Relaxed structures: P-6m2 TaN(11-20) on R-3 Pd20Te7(10-11)

4 cells of TaN(11-20) on 1 of Pd20Te7(10-11), with [1-102] along [1-10-1]; the film is strained by +3.1% and +0.2% in the plane and −0.3% along its normal. The learned potential PET-MAD placed the film on the substrate, for up to three pairs of terminations. DFT then relaxed up to 6 Å on each side of the interface, with the rest of the substrate held and the rest of the film rigid, and the same atoms of each slab alone.

The interface (32 N, 40 Pd, 32 Ta and 14 Te atoms), relaxed in r2SCAN+rVV10:
118
Lattice="7.8188 0 0 -1.2056 7.7253 0 0 0 40.32" pbc="T T F"
Te 6.757 1.29 7.212
Pd 4.432 2.35 7.737
Te 4.178 4.972 7.997
Pd 6.742 3.832 8.244
Pd 1.92 3.345 8.299
Pd 1.333 5.995 8.298
Pd 6.418 6.661 8.252
Te 2.566 0.797 8.774
Pd 3.838 7.525 8.926
Pd 0.058 1.538 9.612
Pd 5.287 2.265 10.302
Te 0.439 4.336 10.275
Pd 2.945 5.197 10.503
Pd 5.679 5.227 10.554
Pd 0.129 6.955 10.701
Pd 2.353 2.373 10.992
Te 6.531 0.04 11.459
Pd 3.86 0.129 11.527
Pd 7.043 3.243 12.28
Te 4.271 3.574 12.271
Pd 0.851 0.995 12.791
Pd 6.715 5.941 13.184
Pd 1.721 4.143 13.274
Pd 3.888 5.96 13.268
Te 1.379 6.839 13.564
Pd 6.04 0.821 14.012
Pd 3.315 1.808 13.982
Pd 5.526 3.661 14.589
Te 0.172 2.643 14.782
Pd 1.085 0.273 15.595
Pd 0.231 5.191 15.592
Te 5.408 6.317 15.68
Pd 3.117 4.636 15.766
Pd 2.765 7.443 15.769
Te 4.05 2.262 16.595
Pd 6.533 1.303 16.771
Pd 6.036 4.104 17.305
Pd 0.968 3.134 17.412
Te 1.625 5.723 17.823
Pd 2.416 0.782 18.032
Pd 4.174 6.681 18.019
Pd -0.829 6.594 18.34
Pd 3.444 3.942 18.592
Te -0.028 1.353 19.128
Pd 5.024 1.603 19.193
Te 5.625 4.765 19.812
Pd 0.296 3.744 20.267
Pd 2.566 2.411 20.577
Pd 5.114 7.218 20.636
Te 2.405 7.683 20.79
Pd 0.066 6.31 21.031
Pd 3.724 5.033 21.735
Pd 0.469 1.166 21.846
Pd 5.934 3.06 21.759
Ta 0.671 3.723 23.017
Ta 2.932 1.785 23.07
Ta 6.218 5.612 23.061
Ta 3.999 7.551 23.118
N 2.754 3.919 23.229
N 0.517 5.837 23.167
N 7.29 0.01 23.265
N 5.044 1.941 23.272
Ta 2.28 5.596 24.447
Ta 0.023 7.525 24.446
N 3.453 0.122 24.474
Ta 6.803 1.738 24.461
N 1.236 2.074 24.524
Ta 4.536 3.662 24.456
N 6.787 3.992 24.51
N 4.516 5.926 24.537
N 7.39 0.144 25.975
Ta 2.896 1.749 25.966
N 5.13 2.076 25.977
Ta 0.644 3.679 25.955
N 2.878 4.003 25.971
Ta 6.204 5.606 25.959
N 0.619 5.936 25.956
Ta 3.948 7.542 25.976
N 3.471 0.134 27.414
Ta 6.809 1.749 27.408
N 1.216 2.068 27.417
Ta 4.552 3.679 27.409
N 6.779 3.998 27.415
Ta 2.293 5.609 27.403
N 4.524 5.927 27.419
Ta 0.038 7.541 27.403
N 7.38 0.134 28.871
Ta 2.902 1.752 28.878
N 5.124 2.065 28.871
Ta 0.646 3.684 28.878
N 2.868 3.996 28.871
Ta 6.209 5.615 28.878
N 0.612 5.928 28.871
Ta 3.953 7.546 28.878
N 3.479 0.145 30.303
Ta 6.812 1.751 30.32
N 1.223 2.077 30.303
Ta 4.556 3.682 30.32
N 6.785 4.008 30.303
Ta 2.3 5.614 30.32
N 4.529 5.939 30.303
Ta 0.044 7.545 30.32
N 7.386 0.141 31.817
Ta 2.9 1.749 31.84
N 5.13 2.073 31.817
Ta 0.643 3.681 31.84
N 2.874 4.004 31.817
Ta 6.206 5.612 31.84
N 0.617 5.935 31.817
Ta 3.95 7.543 31.84
N 3.413 0.066 33.107
Ta 6.903 1.867 33.122
N 1.157 1.997 33.107
Ta 4.647 3.798 33.122
N 6.72 3.928 33.107
Ta 2.391 5.73 33.122
N 4.464 5.86 33.107
Ta 0.135 7.661 33.122

The slab of R-3 Pd20Te7(10-11) alone (40 Pd and 14 Te atoms), relaxed in r2SCAN+rVV10:
54
Lattice="7.8188 0 0 -1.2056 7.7253 0 0 0 28" pbc="T T F"
Te 6.757 1.29 6.784
Pd 4.432 2.35 7.309
Te 4.178 4.972 7.57
Pd 6.742 3.832 7.816
Pd 6.418 6.661 7.825
Pd 1.92 3.345 7.871
Pd 1.333 5.995 7.87
Te 2.566 0.797 8.347
Pd 3.838 7.525 8.498
Pd 0.058 1.538 9.185
Te 0.439 4.336 9.847
Pd 5.287 2.265 9.874
Pd 2.945 5.197 10.075
Pd 5.679 5.227 10.127
Pd 0.129 6.955 10.273
Pd 2.353 2.373 10.564
Te 6.531 0.04 11.031
Pd 3.86 0.129 11.1
Te 4.271 3.574 11.844
Pd 7.043 3.243 11.853
Pd 0.851 0.995 12.363
Pd 1.721 4.143 12.846
Pd 6.715 5.941 12.757
Pd 3.888 5.96 12.84
Te 1.379 6.839 13.136
Pd 6.04 0.821 13.584
Pd 3.315 1.808 13.554
Pd 5.526 3.661 14.162
Te 0.172 2.643 14.354
Pd 1.085 0.273 15.167
Pd 0.231 5.191 15.164
Pd 3.117 4.636 15.338
Te 5.408 6.317 15.252
Pd 2.765 7.443 15.341
Te 4.107 2.256 16.141
Pd 6.569 1.221 16.456
Pd 0.89 3.035 16.853
Pd 5.958 4.015 17.18
Te 1.671 5.706 17.452
Pd -0.868 6.594 17.491
Pd 2.476 0.635 17.56
Pd 4.193 6.496 17.576
Pd 3.299 3.792 18.121
Pd 4.83 1.479 18.632
Te 0.17 1.386 18.824
Pd 0.843 4.141 19.511
Te 6.146 4.989 19.7
Pd 2.698 6.28 19.915
Pd 0.153 6.972 20.011
Pd 2.377 1.92 20.058
Pd 5.241 7.391 20.064
Pd 6.448 2.519 20.556
Pd 3.997 3.988 20.67
Te 4.377 0.841 21.24

The strained slab of P-6m2 TaN(11-20) alone (32 N and 32 Ta atoms), relaxed in r2SCAN+rVV10:
64
Lattice="7.8188 0 0 -1.2056 7.7253 0 0 0 23.04" pbc="T T F"
Ta 2.923 1.794 6.531
Ta 0.667 3.726 6.531
Ta 6.229 5.657 6.531
Ta 3.973 7.588 6.531
N 4.987 1.923 6.575
N 2.731 3.854 6.575
N 0.475 5.786 6.575
N 6.038 7.717 6.575
N 3.411 0.081 7.841
Ta 6.753 1.701 7.837
N 1.155 2.012 7.841
Ta 4.497 3.633 7.837
N 6.717 3.943 7.841
Ta 2.24 5.564 7.837
N 4.461 5.875 7.841
Ta -0.016 7.495 7.837
Ta 2.851 1.71 9.341
Ta 0.595 3.642 9.341
Ta 6.158 5.573 9.341
Ta 3.902 7.504 9.341
N 7.343 0.108 9.352
N 5.087 2.039 9.352
N 2.831 3.971 9.352
N 0.575 5.902 9.352
N 3.427 0.1 10.795
Ta 6.763 1.713 10.786
N 1.171 2.031 10.795
Ta 4.507 3.645 10.786
N 6.734 3.963 10.795
Ta 2.251 5.576 10.786
N 4.477 5.894 10.795
Ta -0.006 7.507 10.786
N 7.332 0.096 12.252
Ta 2.855 1.715 12.26
N 5.076 2.027 12.252
Ta 0.599 3.646 12.26
N 2.82 3.959 12.252
Ta 6.161 5.577 12.26
N 0.564 5.89 12.252
Ta 3.905 7.509 12.26
N 3.431 0.108 13.684
Ta 6.765 1.713 13.702
N 1.175 2.039 13.684
Ta 4.508 3.645 13.702
N 6.738 3.97 13.684
Ta 2.252 5.576 13.702
N 4.482 5.902 13.684
Ta -0.004 7.507 13.702
N 7.338 0.104 15.199
Ta 2.852 1.712 15.222
N 5.082 2.035 15.199
Ta 0.596 3.643 15.222
N 2.826 3.966 15.199
Ta 6.159 5.574 15.222
N 0.57 5.898 15.199
Ta 3.903 7.506 15.222
N 3.366 0.028 16.489
Ta 6.856 1.829 16.504
N 1.11 1.959 16.489
Ta 4.6 3.761 16.504
N 6.673 3.891 16.489
Ta 2.344 5.692 16.504
N 4.417 5.822 16.489
Ta 0.087 7.623 16.504

The interface (32 N, 40 Pd, 32 Ta and 14 Te atoms), relaxed in r2SCAN+rVV10:
118
Lattice="7.8188 0 0 -1.2056 7.7253 0 0 0 40.32" pbc="T T F"
Te 2.864 0.712 7.078
Pd 4.013 7.274 7.38
Pd -0.083 1.549 7.855
Te 0.242 4.241 7.879
Pd 5.062 2.338 8.028
Pd 5.599 5.188 8.548
Pd 0.14 6.879 8.605
Pd 2.248 2.601 8.783
Pd 2.568 5.375 8.774
Te 5.401 7.658 9.471
Pd 3.832 0.369 9.675
Pd 7.013 3.292 10.105
Te 4.218 3.609 10.15
Pd 0.949 1.089 10.699
Pd 1.676 4.155 11.195
Pd 6.736 5.976 11.16
Pd 3.9 5.994 11.314
Te 1.367 6.831 11.539
Pd 6.067 0.868 11.895
Pd 3.327 1.894 11.998
Pd 5.526 3.661 12.533
Te 0.172 2.643 12.725
Pd 1.085 0.273 13.538
Pd 0.231 5.191 13.535
Te 5.408 6.317 13.623
Pd 3.117 4.636 13.709
Pd 2.765 7.443 13.712
Te 4.03 2.266 14.522
Pd 6.494 1.248 14.714
Pd 0.887 3.101 15.322
Pd 5.981 4.088 15.292
Te 1.617 5.796 15.739
Pd 2.481 0.765 16.03
Pd -0.891 6.674 16.036
Pd 4.1 6.693 16.119
Pd 3.335 3.884 16.479
Te -0.087 1.402 17.095
Pd 5.021 1.671 17.139
Pd 0.246 4.563 17.639
Te 5.37 4.868 17.784
Pd 2.046 2.429 18.312
Pd 2.756 5.613 18.63
Pd 0.172 7.391 18.602
Pd 5.043 7.373 18.785
Te 3.829 0.692 19.261
Pd 4.408 3.278 19.687
Pd 6.683 5.253 20.013
Te 1.204 4.1 20.149
Pd 6.857 2.546 20.619
Te 0.005 0.046 21.036
Pd 4.203 5.697 21.04
Pd 1.503 6.629 20.962
Pd 4.957 1.141 21.843
Pd 2.876 3.246 21.983
Ta 5.182 3.962 23.134
Ta 1.823 0.056 23.22
Ta 7.361 2.021 23.175
Ta 2.869 5.852 23.229
N 1.669 2.164 23.34
N -0.572 4.114 23.348
N 4.974 6.016 23.341
N 3.929 0.222 23.422
Ta 5.68 0.005 24.588
N 0.075 0.338 24.599
Ta 3.429 1.946 24.586
N 5.664 2.282 24.628
Ta 1.156 3.864 24.58
Ta 6.735 5.8 24.582
N 1.129 6.119 24.606
N 3.409 4.199 24.661
Ta 1.777 0.021 26.09
N 4.013 0.346 26.106
Ta 7.338 1.952 26.082
N 1.76 2.273 26.089
Ta 5.083 3.879 26.076
N -0.498 4.206 26.098
Ta 2.83 5.808 26.096
N 5.064 6.14 26.095
Ta 5.688 0.018 27.533
N 0.096 0.337 27.539
Ta 3.432 1.95 27.532
N 5.658 2.267 27.54
Ta 1.174 3.878 27.531
N 3.402 4.197 27.546
Ta 6.736 5.809 27.528
N 1.145 6.13 27.542
Ta 1.78 0.021 29.003
N 4.002 0.333 28.996
Ta 7.343 1.952 29.003
N 1.746 2.264 28.996
Ta 5.087 3.883 29.003
N -0.51 4.196 28.996
Ta 2.831 5.814 29.003
N 5.052 6.127 28.996
Ta 5.69 0.019 30.446
N 0.101 0.345 30.428
Ta 3.434 1.951 30.446
N 5.664 2.276 30.428
Ta 1.178 3.882 30.446
N 3.407 4.207 30.428
Ta 6.741 5.813 30.446
N 1.151 6.139 30.428
N 4.008 0.341 31.943
N 1.752 2.272 31.943
N -0.504 4.203 31.943
N 5.058 6.135 31.943
Ta 1.778 0.017 31.965
Ta 7.34 1.949 31.965
Ta 5.084 3.88 31.965
Ta 2.828 5.811 31.965
Ta 5.781 0.135 33.248
N 0.036 0.265 33.232
Ta 3.525 2.067 33.248
N 5.598 2.196 33.232
Ta 1.269 3.998 33.248
N 3.342 4.128 33.232
Ta 6.832 5.929 33.248
N 1.086 6.059 33.232

The slab of R-3 Pd20Te7(10-11) alone (40 Pd and 14 Te atoms), relaxed in r2SCAN+rVV10:
54
Lattice="7.8188 0 0 -1.2056 7.7253 0 0 0 28" pbc="T T F"
Te 2.864 0.712 6.562
Pd 4.013 7.274 6.864
Pd -0.083 1.549 7.339
Te 0.242 4.241 7.363
Pd 5.062 2.338 7.512
Pd 5.599 5.188 8.032
Pd 0.14 6.879 8.089
Pd 2.248 2.601 8.267
Pd 2.568 5.375 8.258
Te 5.401 7.658 8.955
Pd 3.832 0.369 9.159
Pd 7.013 3.292 9.589
Te 4.218 3.609 9.634
Pd 0.949 1.089 10.183
Pd 6.736 5.976 10.644
Pd 1.676 4.155 10.679
Pd 3.9 5.994 10.798
Te 1.367 6.831 11.023
Pd 6.067 0.868 11.379
Pd 3.327 1.894 11.482
Pd 5.526 3.661 12.016
Te 0.172 2.643 12.209
Pd 1.085 0.273 13.022
Pd 0.231 5.191 13.019
Te 5.408 6.317 13.107
Pd 3.117 4.636 13.192
Pd 2.765 7.443 13.195
Te 4.03 2.266 14.006
Pd 6.494 1.248 14.198
Pd 0.887 3.101 14.806
Pd 5.981 4.088 14.776
Te 1.617 5.796 15.223
Pd 2.481 0.765 15.514
Pd -0.891 6.674 15.52
Pd 4.1 6.693 15.603
Pd 3.387 3.899 15.995
Te -0.045 1.353 16.564
Pd 4.951 1.575 16.626
Pd 0.378 4.641 17.174
Te 5.459 4.799 17.374
Pd 2.043 2.46 17.836
Pd 0.313 7.356 17.93
Pd 2.795 5.717 18.097
Pd 5.23 7.347 18.107
Pd 6.816 2.749 18.554
Te 3.826 0.764 18.906
Pd 4.203 3.507 19.344
Pd 6.889 5.37 19.569
Te 1.45 4.088 19.86
Pd 0.818 1.287 20.036
Pd 5.83 1.167 20.431
Pd 4.266 6.094 20.362
Pd 1.379 6.715 20.383
Te 6.398 7.129 21.47

The interface (32 N, 40 Pd, 32 Ta and 14 Te atoms), relaxed in r2SCAN+rVV10:
118
Lattice="7.8188 0 0 -1.2056 7.7253 0 0 0 40.32" pbc="T T F"
Te 0.409 4.184 7.303
Pd 0.123 1.45 7.613
Pd 5.298 2.29 7.785
Pd 5.732 5.143 8.004
Pd 2.417 2.689 8.221
Pd 2.77 5.475 8.192
Pd 0.208 6.711 8.251
Te 4.968 7.562 8.536
Pd 3.659 0.405 8.993
Pd 7.17 3.391 9.614
Te 4.28 3.703 9.644
Pd 1.084 1.14 10.111
Pd 6.599 6.152 10.622
Pd 1.773 4.18 10.685
Pd 3.844 6.104 10.779
Te 1.305 6.824 10.93
Pd 6.177 0.918 11.047
Pd 3.465 1.892 11.392
Pd 5.591 3.719 11.954
Te 0.191 2.623 12.125
Pd 1.085 0.273 12.945
Pd 0.231 5.191 12.942
Te 5.408 6.317 13.03
Pd 3.117 4.636 13.116
Pd 2.765 7.443 13.119
Te 4.03 2.266 13.929
Pd 6.494 1.248 14.121
Pd 0.887 3.101 14.729
Pd 5.981 4.088 14.699
Te 1.617 5.796 15.147
Pd 2.481 0.765 15.437
Pd -0.891 6.674 15.443
Pd 4.1 6.693 15.527
Pd 3.351 3.914 15.92
Te -0.105 1.403 16.475
Pd 4.966 1.593 16.569
Te 5.506 5.053 17.123
Pd 0.367 4.55 17.154
Pd 2.026 2.313 17.683
Pd 0.187 7.243 17.983
Pd 2.805 5.638 18.157
Pd 5.107 7.453 18.284
Te 3.758 0.524 18.699
Pd 4.387 3.319 18.712
Pd 7.113 2.521 18.852
Pd 6.658 5.298 19.554
Te 1.372 3.905 19.706
Te 0.147 0.307 20.487
Pd 1.179 6.327 20.548
Pd 5.302 1.468 20.601
Te 4.569 4.534 21.002
Pd 2.566 1.02 21.631
Pd 6.976 3.246 21.792
Pd 3.518 6.804 21.753
Ta 6.773 0.701 23.033
Ta 4.531 2.621 23.044
Ta 2.287 4.608 22.963
Ta 0.02 6.551 22.983
N 2.446 2.498 23.166
N 0.202 4.439 23.179
N 4.721 0.518 23.271
N 5.816 6.331 23.256
N 0.702 0.491 24.426
Ta 2.934 0.787 24.444
Ta 0.679 2.733 24.405
N 4.02 4.328 24.419
Ta 6.267 4.657 24.407
N 1.76 6.258 24.426
N 6.262 2.366 24.496
Ta 4.016 6.564 24.461
Ta 6.85 0.779 25.931
N 2.356 2.381 25.92
Ta 4.593 2.707 25.925
N 0.107 4.307 25.92
Ta 2.333 4.638 25.903
N 5.672 6.241 25.944
Ta 0.081 6.568 25.914
N 4.616 0.441 25.95
N 0.714 0.453 27.373
Ta 2.938 0.772 27.371
N 6.274 2.387 27.383
Ta 0.685 2.706 27.364
N 4.015 4.316 27.37
Ta 6.247 4.635 27.367
N 1.76 6.245 27.373
Ta 3.987 6.563 27.377
N 4.622 0.455 28.832
Ta 6.844 0.767 28.839
N 2.366 2.386 28.832
Ta 4.588 2.698 28.839
N 0.11 4.318 28.832
Ta 2.332 4.63 28.839
N 5.673 6.249 28.832
Ta 0.076 6.561 28.839
N 0.702 0.445 30.264
Ta 2.936 0.767 30.281
N 6.265 2.376 30.264
Ta 0.68 2.698 30.281
N 4.009 4.308 30.264
Ta 6.243 4.629 30.281
N 1.753 6.239 30.264
Ta 3.987 6.561 30.281
N 4.615 0.448 31.778
Ta 6.847 0.77 31.801
N 2.359 2.379 31.778
Ta 4.591 2.701 31.801
N 0.103 4.311 31.778
Ta 2.335 4.633 31.801
N 5.666 6.242 31.778
Ta 0.079 6.564 31.801
N 0.771 0.522 33.068
Ta 2.836 0.659 33.083
N 6.334 2.453 33.068
Ta 0.58 2.59 33.083
N 4.078 4.385 33.068
Ta 6.143 4.522 33.083
N 1.822 6.316 33.068
Ta 3.886 6.453 33.083

The slab of R-3 Pd20Te7(10-11) alone (40 Pd and 14 Te atoms), relaxed in r2SCAN+rVV10:
54
Lattice="7.8188 0 0 -1.2056 7.7253 0 0 0 28" pbc="T T F"
Te 0.409 4.184 6.906
Pd 0.123 1.45 7.217
Pd 5.298 2.29 7.388
Pd 5.732 5.143 7.607
Pd 2.417 2.689 7.824
Pd 2.77 5.475 7.795
Pd 0.208 6.711 7.854
Te 4.968 7.562 8.139
Pd 3.659 0.405 8.596
Pd 7.17 3.391 9.217
Te 4.28 3.703 9.247
Pd 1.084 1.14 9.714
Pd 6.599 6.152 10.225
Pd 1.773 4.18 10.288
Pd 3.844 6.104 10.382
Te 1.305 6.824 10.533
Pd 6.177 0.918 10.65
Pd 3.465 1.892 10.995
Pd 5.591 3.719 11.557
Te 0.191 2.623 11.729
Pd 1.085 0.273 12.548
Pd 0.231 5.191 12.545
Te 5.408 6.317 12.634
Pd 3.117 4.636 12.719
Pd 2.765 7.443 12.722
Te 4.03 2.266 13.532
Pd 6.494 1.248 13.724
Pd 0.887 3.101 14.332
Pd 5.981 4.088 14.302
Te 1.617 5.796 14.75
Pd 2.481 0.765 15.04
Pd -0.891 6.674 15.046
Pd 4.1 6.693 15.13
Pd 3.351 3.914 15.523
Te -0.051 1.334 16.028
Pd 4.977 1.689 16.045
Pd 0.337 4.754 16.779
Te 5.504 4.887 16.822
Pd 1.865 2.538 17.359
Pd 2.866 5.6 17.667
Pd 5.096 7.399 17.716
Pd -0.011 7.398 17.872
Te 3.741 0.511 18.014
Pd 6.826 2.506 18.058
Pd 4.256 3.353 18.626
Pd 6.986 5.003 19.381
Te 1.637 4.064 19.571
Pd 2.322 1.54 20.015
Pd 4.486 5.993 20.045
Pd 1.72 6.601 20.026
Pd 5.237 1.088 20.053
Te -1.109 7.582 20.39
Pd -0.219 2.468 20.644
Te 5.283 3.604 21.061
